Relaxed surfaces of CuPtO2 (Pmmm)

Miller indices refer to the conventional cell with roughly a = 2.9 Å, b = 3.1 Å, c = 5.2 Å. A slab's termination, or an adsorbate's site, needn't be the most stable one. Unless it was free, the lattice is the bulk crystal's, which may come from another functional.

A (101) slab (8 Cu, 16 O and 8 Pt atoms, net moment 0.3 μB), relaxed in r2SCAN:
32
Lattice="6.0124 0 0 0 6.1798 0 0 0 23.1914" pbc="T T F"
O 0.28 3.09 7.244
O 0.282 0 7.251
Cu 4.51 0 7.742
Cu 4.5 3.09 7.714
Pt 1.412 1.546 7.859
Pt 1.412 4.634 7.859
O 2.691 0 8.352
O 2.69 3.09 8.351
O 4.972 0 9.799
O 4.974 3.09 9.795
Cu 3.113 0 10.274
Cu 3.118 3.09 10.277
Pt 0.113 1.546 10.397
Pt 0.113 4.634 10.397
O 1.31 0 10.987
O 1.312 3.09 10.989
O 3.56 0 12.203
O 3.561 3.09 12.205
Pt 4.759 1.544 12.795
Pt 4.759 4.636 12.795
Cu 1.753 0 12.914
Cu 1.759 3.09 12.917
O 5.909 0 13.397
O 5.912 3.09 13.392
O 2.182 0 14.841
O 2.18 3.09 14.839
Pt 3.459 1.544 15.332
Pt 3.459 4.636 15.332
Cu 0.361 3.09 15.449
Cu 0.372 0 15.477
O 4.592 0 15.947
O 4.59 3.09 15.941
